Relaxed surfaces of K2ZnN4 (Pbam)

Miller indices refer to the conventional cell with roughly a = 11.9 Å, b = 15.6 Å, c = 5.6 Å. A slab's termination, or an adsorbate's site, needn't be the most stable one. Unless it was free, the lattice is the bulk crystal's, which may come from another functional.

A (011) slab (64 K, 128 N and 32 Zn atoms), relaxed in r2SCAN+rVV10 with the first 91 atoms held:
224
Lattice="11.8906 0 0 0 16.5581 0 0 0 38.4782" pbc="T T F"
N 7.199 8.087 15.126
N 1.47 11.522 15.102
N 7.416 4.9 15.239
N 1.254 8.335 15.215
K 3.815 0.479 15.366
N 0.177 8.778 15.373
N 10.992 9.226 15.533
N 10.42 13.035 15.641
K 3.965 9.663 15.689
N 1.48 1.643 15.781
Zn 11.572 1.884 15.867
K 8.521 10.379 15.944
K 6.993 2.202 15.98
N 9.759 2.151 15.962
N 1.446 11.139 16.215
Zn 1.916 3.328 16.382
Zn 9.975 3.88 16.579
N 10.444 12.626 16.746
K 4.898 5.006 16.981
N 2.131 5.057 16.999
K 3.369 13.387 17.017
Zn 0.319 5.323 17.094
N 10.411 5.565 17.181
N 1.47 10.731 17.32
K 7.926 14.103 17.273
N 0.899 14.54 17.429
K 8.075 6.729 17.596
N 11.713 14.988 17.588
N 4.475 2.308 17.722
N 10.636 15.431 17.747
N 4.691 15.679 17.835
N 10.42 12.244 17.86
K 2.13 7.823 17.986
N 5.768 16.122 17.993
N 6.844 0.012 18.153
K 1.98 0.449 18.309
N 7.416 3.821 18.262
N 4.465 8.987 18.401
Zn 6.264 9.228 18.488
K 9.315 1.165 18.565
N 8.077 9.495 18.583
K 10.843 9.546 18.601
N 4.499 1.925 18.836
Zn 4.029 10.672 19.003
Zn 7.861 11.224 19.2
N 7.392 3.412 19.367
K 2.576 4.173 19.638
K 1.047 12.35 19.602
N 3.814 12.401 19.62
Zn 5.627 12.667 19.715
N 7.425 12.909 19.801
N 4.475 1.517 19.941
K 9.91 4.889 19.893
N 5.046 5.326 20.049
N 6.123 5.773 20.209
K 9.76 14.073 20.216
N 1.47 9.652 20.343
N 7.199 6.217 20.367
N 7.416 3.029 20.48
N 1.254 6.465 20.456
N 0.177 6.908 20.614
K 3.815 15.167 20.607
N 10.992 7.356 20.774
K 3.965 7.793 20.93
N 10.42 11.165 20.882
N 1.48 16.331 21.022
Zn 11.572 0.014 21.108
K 6.993 0.332 21.221
N 9.759 0.281 21.203
K 8.521 8.509 21.185
N 1.446 9.269 21.456
Zn 1.916 1.458 21.623
Zn 9.975 2.01 21.82
N 10.444 10.756 21.987
K 4.898 3.136 22.222
N 2.131 3.187 22.24
Zn 0.319 3.453 22.335
K 3.369 11.517 22.258
N 10.411 3.695 22.422
K 7.926 12.233 22.514
N 1.47 8.861 22.561
N 0.899 12.67 22.67
K 8.075 4.859 22.837
N 11.713 13.117 22.829
N 4.475 0.438 22.963
N 10.636 13.561 22.988
N 10.42 10.374 23.101
N 4.691 13.809 23.076
K 2.13 5.953 23.227
N 5.768 14.252 23.234
N 6.844 14.7 23.394
N 7.364 6.432 8.836
N 11.739 9.784 8.824
N 6.294 6.017 9.043
K 9.831 7.768 8.995
K 3.203 7.593 9.128
N 0.986 9.931 9.074
N 5.223 5.563 9.295
N 2.128 10.068 9.324
N 7.79 9.667 9.547
N 6.716 9.252 9.772
K 3.864 3.17 9.917
N 5.641 8.841 10.028
K 4.339 11.303 10.35
K 9.869 11.353 10.291
N 9.857 14.104 10.575
N 2.279 13.126 10.651
N 1.556 3.651 10.8
Zn 11.632 3.823 10.821
K 7.341 4.136 10.816
N 9.865 4.175 11.074
N 1.396 12.479 11.072
Zn 1.871 5.385 11.22
Zn 10.126 5.907 11.522
N 0.525 11.814 11.5
N 2.178 7.142 11.688
N 10.223 14.055 11.692
K 3.3 15.341 11.728
Zn 0.36 7.457 11.75
N 4.731 1.111 11.868
N 10.45 7.687 11.892
K 4.89 6.968 12.01
K 8.161 15.903 11.965
N 5.802 1.45 12.218
K 8.1 8.678 12.35
N 0.921 16.322 12.422
N 11.708 0.167 12.454
N 10.608 0.568 12.507
N 4.648 4.264 12.522
N 6.872 1.797 12.561
K 2.16 9.782 12.619
N 10.531 14.015 12.83
K 2.032 2.248 13.033
N 7.427 5.816 13.068
N 4.502 10.9 13.144
Zn 6.312 11.123 13.199
K 9.355 2.85 13.317
N 8.13 11.326 13.27
N 4.63 3.724 13.566
K 10.81 11.263 13.578
Zn 4.103 12.595 13.713
Zn 7.948 13.084 13.832
N 7.401 5.34 14.145
K 1.049 14.177 14.317
N 3.861 14.331 14.296
K 2.511 6.041 14.374
Zn 5.689 14.569 14.375
N 7.49 14.769 14.449
N 4.572 3.167 14.604
K 9.949 6.752 14.64
N 5.038 7.18 14.925
N 6.119 7.639 15.029
K 9.826 15.889 14.986
K 1.963 15.193 23.595
N 7.44 1.773 23.655
N 4.435 7.148 23.656
Zn 6.237 7.371 23.743
N 8.048 7.664 23.826
K 9.36 15.875 23.796
K 10.732 7.742 23.907
N 4.532 0.08 24.085
Zn 4.057 8.829 24.283
Zn 7.819 9.393 24.42
N 7.372 1.502 24.8
K 2.492 2.386 24.866
K 1.089 10.299 24.944
N 3.811 10.552 24.895
Zn 5.627 10.832 24.975
N 7.428 11.083 25.024
K 9.704 3.135 25.147
N 4.959 3.477 25.055
N 6.015 3.97 25.224
N 4.549 16.253 25.199
N 7.064 4.463 25.392
N 1.117 4.714 25.468
K 9.776 12.24 25.533
N 0.052 5.173 25.628
K 3.811 13.298 25.746
N 10.867 5.63 25.794
N 7.357 1.258 25.953
K 3.853 5.843 26.166
N 10.597 9.524 26.442
N 1.602 14.526 26.446
K 7.058 15.066 26.357
K 8.348 6.625 26.46
Zn 11.685 14.736 26.491
N 9.864 15.024 26.509
N 1.584 7.783 26.635
Zn 10.102 0.234 27.002
Zn 1.988 16.26 26.951
K 4.827 1.782 27.439
N 2.17 1.451 27.458
Zn 0.366 1.699 27.498
N 10.46 1.966 27.495
N 1.396 6.961 27.456
N 10.797 9.063 27.514
K 3.469 9.859 27.632
K 7.97 10.361 27.734
N 4.815 12.2 28.194
N 1.238 6.138 28.284
N 5.921 12.58 28.3
N 7.033 12.949 28.387
K 10.709 4.659 28.486
N 4.641 4.618 28.56
N 10.971 8.612 28.58
K 8.179 2.307 28.742
N 4.862 15.396 28.658
Zn 6.423 4.864 28.808
N 1.032 11.243 28.943
K 2.599 13.731 28.93
N 5.916 15.852 28.901
N 8.225 5.127 28.98
N 11.789 11.548 29.023
K 2.378 3.597 29.116
N 10.651 11.847 29.112
K 9.214 14.323 29.1
N 6.985 16.319 29.101
Zn 4.286 6.308 29.233
Zn 7.979 6.85 29.568
N 4.012 8.078 29.581
Zn 5.794 8.411 29.783
N 7.605 8.632 29.762
K 1.535 8.416 29.985
K 9.609 9.686 30.771

A (110) slab (32 K, 64 N and 16 Zn atoms), relaxed in r2SCAN+rVV10 with the first 60 atoms held:
112
Lattice="5.5646 0 0 0 19.6111 0 0 0 35.107" pbc="T T F"
N 0 3.562 12.74
K 2.782 17.545 12.68
N 0 18.066 12.911
K 2.782 4.084 12.971
N 0 13.334 13.585
Zn 0 9.169 13.679
K 0 5.961 13.848
K 2.782 13.646 13.906
Zn 0 2.403 14.172
Zn 0 19.361 14.186
N 2.782 6.849 14.272
Zn 0 11.743 14.527
N 2.782 16.117 15.128
N 0 10.056 15.265
N 2.782 7.127 15.414
N 0 1.074 15.456
N 2.782 17.148 15.696
K 2.782 1.301 15.842
K 2.782 10.141 15.83
K 0 14.968 15.818
N 1.605 4.361 15.897
N 2.782 4.364 15.925
N 3.96 4.361 15.897
N 2.782 18.175 16.267
N 2.782 7.402 16.558
N 1.605 12.889 16.871
N 2.782 12.914 16.882
N 3.96 12.889 16.871
K 0 18.349 17.236
K 0 6.433 17.484
K 0 2.795 17.623
K 0 10.489 17.871
N 1.605 15.949 18.236
N 2.782 15.924 18.225
N 3.96 15.949 18.236
N 2.782 1.825 18.549
N 2.782 10.663 18.84
N 1.605 4.867 19.21
N 2.782 4.863 19.182
N 3.96 4.867 19.21
K 2.782 7.926 19.265
K 0 13.87 19.289
K 2.782 18.697 19.277
N 2.782 11.69 19.411
N 2.782 2.1 19.693
N 0 8.153 19.651
N 0 18.783 19.842
N 2.782 12.721 19.979
Zn 0 17.095 20.58
N 2.782 2.379 20.835
Zn 0 6.824 20.935
Zn 0 9.477 20.921
K 2.782 15.192 21.201
K 0 3.267 21.259
Zn 0 0.058 21.428
N 0 15.505 21.522
K 2.782 5.143 22.136
N 0 10.772 22.196
N 0 5.665 22.367
K 2.782 11.294 22.427
N 1.606 10.022 7.536
N 2.782 10.008 7.518
N 3.959 10.022 7.536
K 0 12.3 7.98
K 0 18.762 8.346
K 0 7.993 8.586
N 2.782 6.774 9.022
N 2.782 13.87 8.958
N 2.782 5.722 9.564
N 1.607 17.163 9.669
N 2.782 17.166 9.653
N 3.957 17.163 9.669
K 2.782 1.883 9.858
K 2.782 11.336 10.033
N 2.782 4.691 10.127
N 2.782 14.241 10.074
N 0 0.968 10.192
N 0 11.515 10.437
Zn 0 9.882 11.223
N 2.782 14.59 11.203
Zn 0 2.319 11.433
K 0 15.658 11.535
Zn 0 19.269 11.512
K 2.782 7.733 11.713
Zn 0 12.454 11.992
N 0 8.264 12.064
N 0 0.963 23.043
Zn 0 16.384 23.115
K 2.782 1.494 23.394
Zn 0 9.569 23.595
K 0 13.18 23.572
Zn 0 6.908 23.674
N 2.782 14.248 23.904
Zn 0 18.956 23.884
N 0 17.323 24.67
N 0 8.259 24.915
N 2.782 4.536 24.98
N 2.782 14.598 25.033
K 2.782 17.502 25.074
K 2.782 7.344 25.249
N 1.607 11.676 25.438
N 3.957 11.676 25.438
N 2.782 3.506 25.543
N 2.782 11.672 25.454
N 2.782 2.453 26.085
N 2.782 14.968 26.149
K 0 1.234 26.521
K 0 10.077 26.761
K 0 16.538 27.127
N 1.606 18.817 27.571
N 2.782 18.83 27.589
N 3.959 18.817 27.571

A (001) slab (48 K, 96 N and 24 Zn atoms), relaxed in r2SCAN+rVV10 with the first 56 atoms held:
168
Lattice="11.8906 0 0 0 15.5951 0 0 0 30.6492" pbc="T T F"
N 10.42 0.803 13.345
N 4.475 6.994 13.345
N 7.416 8.601 13.345
N 1.47 14.792 13.345
N 10.444 0.789 14.522
K 3.369 1.597 14.522
K 7.926 2.357 14.522
N 0.899 2.821 14.522
N 11.713 3.296 14.522
N 10.636 3.767 14.522
N 4.691 4.031 14.522
N 5.768 4.501 14.522
N 6.844 4.977 14.522
K 1.98 5.441 14.522
K 9.315 6.201 14.522
N 4.499 7.008 14.522
N 7.392 8.587 14.522
K 2.576 9.394 14.522
K 9.91 10.155 14.522
N 5.046 10.619 14.522
N 6.123 11.094 14.522
N 7.199 11.564 14.522
N 1.254 11.828 14.522
N 0.177 12.299 14.522
N 10.992 12.774 14.522
K 3.965 13.238 14.522
K 8.521 13.998 14.522
N 1.446 14.806 14.522
N 10.42 0.803 15.7
N 4.475 6.994 15.7
N 7.416 8.601 15.7
N 1.47 14.792 15.7
Zn 7.861 0.293 17.305
K 1.047 1.489 17.305
N 3.814 1.543 17.305
Zn 5.627 1.826 17.305
N 7.425 2.082 17.305
K 9.76 3.318 17.305
K 3.815 4.48 17.305
N 1.48 5.715 17.305
Zn 11.572 5.972 17.305
K 6.993 6.309 17.305
N 9.759 6.254 17.305
Zn 1.916 7.505 17.305
Zn 9.975 8.09 17.305
N 2.131 9.341 17.305
K 4.898 9.286 17.305
Zn 0.319 9.623 17.305
N 10.411 9.88 17.305
K 8.075 11.116 17.305
K 2.13 12.277 17.305
N 4.465 13.513 17.305
Zn 6.264 13.769 17.305
N 8.077 14.052 17.305
K 10.843 14.106 17.305
Zn 4.029 15.302 17.305
N 9.743 0.603 8.02
N 3.798 7.195 8.02
N 8.093 8.4 8.02
N 2.147 14.993 8.02
K 3.235 1.73 8.944
N 10.525 3.753 8.9
N 4.579 4.045 8.9
K 9.18 6.068 8.944
K 2.711 9.527 8.944
N 7.311 11.551 8.9
N 1.366 11.842 8.9
K 8.656 13.865 8.944
K 7.943 2.471 8.996
N 11.606 3.304 9.001
N 5.66 4.493 9.001
K 1.998 5.326 8.996
K 9.893 10.269 8.996
N 6.23 11.102 9.001
N 0.285 12.291 9.001
K 3.947 13.124 8.996
N 10.14 0.731 9.12
N 0.798 2.867 9.119
N 6.743 4.931 9.119
N 4.194 7.067 9.12
N 7.696 8.529 9.12
N 5.148 10.664 9.119
N 11.093 12.728 9.119
N 1.751 14.864 9.12
N 10.472 0.87 10.244
N 4.527 6.928 10.244
N 7.364 8.667 10.244
N 1.418 14.725 10.244
Zn 7.882 0.285 11.691
K 1.011 1.475 11.738
N 3.809 1.554 11.677
Zn 5.627 1.818 11.691
N 7.428 2.071 11.705
N 1.483 5.726 11.705
Zn 11.572 5.979 11.691
N 9.754 6.244 11.677
K 6.956 6.322 11.738
Zn 1.937 7.512 11.691
Zn 9.954 8.083 11.691
K 4.934 9.273 11.738
N 2.136 9.351 11.677
Zn 0.319 9.616 11.691
N 10.408 9.869 11.705
N 4.463 13.524 11.705
Zn 6.264 13.777 11.691
N 8.082 14.041 11.677
K 10.879 14.12 11.738
Zn 4.008 15.31 11.691
K 9.785 3.303 11.755
K 3.84 4.494 11.755
K 8.051 11.101 11.755
K 2.105 12.292 11.755
N 10.339 0.648 19.252
N 4.394 7.15 19.252
N 7.497 8.445 19.252
N 1.552 14.947 19.252
K 3.481 1.605 20.049
N 0.96 2.815 20.009
N 11.768 3.28 20.022
N 10.687 3.736 20.033
N 4.742 4.061 20.033
N 5.823 4.518 20.022
N 6.905 4.982 20.009
K 9.427 6.192 20.049
K 2.464 9.403 20.049
N 4.985 10.613 20.009
N 6.068 11.077 20.022
N 7.149 11.534 20.033
N 1.203 11.859 20.033
N 0.123 12.315 20.022
N 10.93 12.78 20.009
K 8.409 13.99 20.049
K 7.993 2.365 20.064
K 2.048 5.432 20.064
K 9.843 10.163 20.064
K 3.897 13.23 20.064
N 10.495 0.782 20.412
N 4.55 7.015 20.412
N 7.34 8.58 20.412
N 1.395 14.813 20.412
N 10.613 0.944 21.573
N 4.668 6.854 21.573
N 7.223 8.741 21.573
N 1.277 14.651 21.573
K 1.228 1.711 22.706
N 7.433 2.072 22.696
N 1.488 5.726 22.696
K 7.174 6.086 22.706
K 4.717 9.509 22.706
N 10.402 9.869 22.696
N 4.457 13.524 22.696
K 10.662 13.884 22.706
N 3.82 1.554 22.814
Zn 5.638 1.831 22.832
Zn 11.584 5.967 22.832
N 9.765 6.244 22.814
N 2.125 9.351 22.814
Zn 0.307 9.628 22.832
Zn 6.252 13.765 22.832
N 8.071 14.041 22.814
Zn 7.825 0.281 22.88
Zn 1.879 7.517 22.88
Zn 10.011 8.078 22.88
Zn 4.066 15.315 22.88
K 9.609 3.428 23.063
K 3.664 4.37 23.063
K 8.227 11.226 23.063
K 2.282 12.167 23.063

A (131) slab (48 K, 96 N and 24 Zn atoms), relaxed in r2SCAN+rVV10 with the first 70 atoms held:
168
Lattice="13.1283 0 0 -6.0524 21.7214 0 0 0 27.8508" pbc="T T F"
K -2.078 20.679 11.399
N -0.043 6.368 11.685
N -1.019 7.024 11.685
N -0.428 2.569 12.03
N 3.391 4.381 11.997
N 4.044 8.384 12.025
N 5.038 1.49 12.079
N 9.084 14.009 12.207
N -3.391 18.013 12.235
N 0.428 19.824 12.203
N -5.038 20.903 12.153
K 4.231 13.103 12.444
N 1.993 14.711 12.544
N 1.019 15.37 12.547
N 0.043 16.025 12.547
Zn 2.07 19.086 12.558
N 4.366 4.404 12.655
K 2.078 1.714 12.834
Zn 5.673 8.038 12.752
K 5.814 16.795 12.777
N 3.699 18.371 12.926
N -5.516 20.163 12.936
N 0.652 9.175 13.048
Zn 3.649 9.798 13.139
K 7.797 2.612 13.154
N 5.341 4.424 13.311
N -2.012 11.195 13.271
K 2.412 6.58 13.491
N 7.315 7.706 13.5
K 0.949 11.957 13.471
Zn 0.623 21.079 13.546
N 7.092 19.418 13.685
N 0.131 8.449 13.816
K -1.929 14.207 13.778
K -1.154 18.163 13.839
K 11.923 0.722 14.011
N -2.489 10.436 14.035
K -0.429 4.678 14.073
N -2.374 21.188 14.166
Zn 4.094 19.528 14.305
K 9.821 6.928 14.38
N 3.455 11.179 14.351
K 8.358 12.305 14.359
N 5.428 14.461 14.54
N -0.347 7.69 14.58
Zn 7.12 9.087 14.712
K 2.973 16.273 14.697
N 10.118 9.71 14.803
N 7.071 0.514 14.925
N -2.895 20.443 14.915
K -4.436 17.171 15.017
K 4.956 2.09 15.074
Zn 5.096 10.847 15.099
N 6.404 14.481 15.195
N 10.726 2.86 15.304
N 9.751 3.515 15.303
N 8.776 4.174 15.307
Zn 2.647 21.52 15.293
K 6.539 5.782 15.407
N 1.033 0.872 15.616
N 1.686 4.876 15.644
N 4.289 20.782 15.648
N -3.373 19.703 15.698
N 6.725 10.501 15.825
N -1.93 16.316 15.821
N 5.731 17.395 15.772
N 7.378 14.504 15.854
N -1.34 11.861 16.166
N -2.315 12.517 16.166
K 6.795 19.927 16.452
K 6.468 2.536 7.901
N 6.311 11.817 8.616
N 8.682 1.66 8.796
N 5.033 7.098 8.838
K 6.575 16.378 8.769
N 4.094 17.434 8.771
N 3.227 18.229 8.841
N 4.573 0.416 8.888
N 2.375 19.032 8.947
Zn 10.297 0.835 9.013
N 6.173 7.105 9.102
Zn 8.007 11.465 9.186
K -5.01 20.885 9.198
N 3.62 0.958 9.324
N 7.326 7.116 9.377
N 11.841 0.019 9.538
K 4.777 9.931 9.535
K 9.891 6.205 9.565
N 1.651 10.091 9.577
Zn 6.073 13.266 9.631
N 0.272 14.977 9.616
N 2.659 1.461 9.784
K 3.173 14.738 9.767
K 1.187 21.401 9.922
Zn 9.052 2.935 10.038
N 2.104 11.076 10.035
N 9.591 11.095 10.033
K 2.481 7.555 10.222
N -0.077 14.094 10.322
K 0.471 17.679 10.339
K 1.227 3.913 10.387
N -4.868 18.1 10.399
N 5.979 3 10.539
N 2.579 12.05 10.495
K -1.064 10.484 10.696
N 5.823 14.758 10.736
K -2.496 15.466 10.656
Zn 12.294 1.266 10.783
K 4.994 19.52 10.759
N -0.465 13.263 11.052
Zn 9.401 12.509 11.153
N 5.498 2.241 11.293
N 9.478 4.18 11.333
N -4.132 18.056 11.32
K 8.686 9.061 11.487
Zn 7.453 14.388 11.51
K 7.172 5.541 11.618
Zn 11.095 3.415 11.683
N -2.004 7.664 11.671
N -0.355 11.221 16.18
K 3.597 13.344 16.233
Zn -0.325 15.47 16.167
Zn 3.316 4.497 16.341
K 2.084 9.824 16.364
N 1.774 0.829 16.531
N 1.292 14.705 16.518
N 5.272 16.644 16.558
Zn 1.369 6.376 16.698
N 11.235 5.622 16.799
N 4.946 4.127 17.114
Zn -1.524 17.619 17.068
K -0.277 21.086 17.092
K 0.137 3.419 17.195
K -1.294 8.401 17.155
N 4.79 15.885 17.312
N 8.191 6.835 17.356
N 2.51 0.785 17.452
K 10.299 1.206 17.512
N 10.847 4.791 17.528
K -3.585 14.972 17.464
K 8.289 11.33 17.629
N 1.179 7.79 17.818
N 8.666 7.809 17.815
Zn 1.718 15.95 17.813
K 3.53 19.206 17.929
K 7.596 4.147 18.083
N 8.111 17.424 18.067
N 10.498 3.908 18.235
Zn 4.696 5.619 18.22
N 9.118 8.794 18.274
K 5.993 8.954 18.316
K 0.878 12.68 18.286
N -1.071 18.866 18.313
N 3.443 11.769 18.474
N 7.15 17.927 18.527
Zn 2.762 7.42 18.665
N 4.596 11.78 18.749
K -3.401 19.721 18.652
Zn 0.473 18.05 18.837
N 2.342 21.575 18.904
N 7.542 0.656 19.01
N 5.737 11.787 19.012
N 6.197 18.469 18.963
N 6.676 1.451 19.08
K 4.195 2.507 19.082
N 2.088 17.225 19.054
N 4.459 7.068 19.235
K 4.301 16.349 19.949
